Relaxed surfaces of CuAgSb2Li4 (Pmma)

Miller indices refer to the conventional cell with roughly a = 8.2 Å, b = 4.6 Å, c = 8.0 Å. A slab's termination, or an adsorbate's site, needn't be the most stable one. Unless it was free, the lattice is the bulk crystal's, which may come from another functional.

A (100) slab (4 Ag, 4 Cu, 16 Li and 8 Sb atoms), relaxed in r2SCAN+rVV10 with the first 12 atoms held:
32
Lattice="4.5435 0 0 0 7.9336 0 0 0 29.6906" pbc="T T F"
Cu 0 0.028 12.751
Sb 2.272 1.235 12.751
Ag 2.272 3.941 12.751
Sb 0 5.407 12.751
Li 0 2.621 14.108
Li 2.272 6.634 14.114
Li 2.272 1.299 15.576
Li 0 5.313 15.583
Sb 0 2.527 16.939
Ag 2.272 3.992 16.939
Sb 2.272 6.699 16.939
Cu 0 7.906 16.939
Li 2.272 1.307 7.287
Li 0 5.264 7.344
Sb 0 2.519 8.496
Sb 2.272 6.684 8.497
Cu 0 7.897 8.584
Ag 2.272 3.979 8.705
Li 2.272 1.271 9.945
Li 0 5.349 9.965
Li 0 2.621 11.374
Li 2.272 6.631 11.381
Li 2.272 1.302 18.31
Li 0 5.313 18.317
Li 0 2.585 19.725
Li 2.272 6.662 19.746
Ag 2.272 3.955 20.985
Cu 0 0.036 21.107
Sb 2.272 1.25 21.193
Sb 0 5.415 21.194
Li 0 2.67 22.347
Li 2.272 6.627 22.404
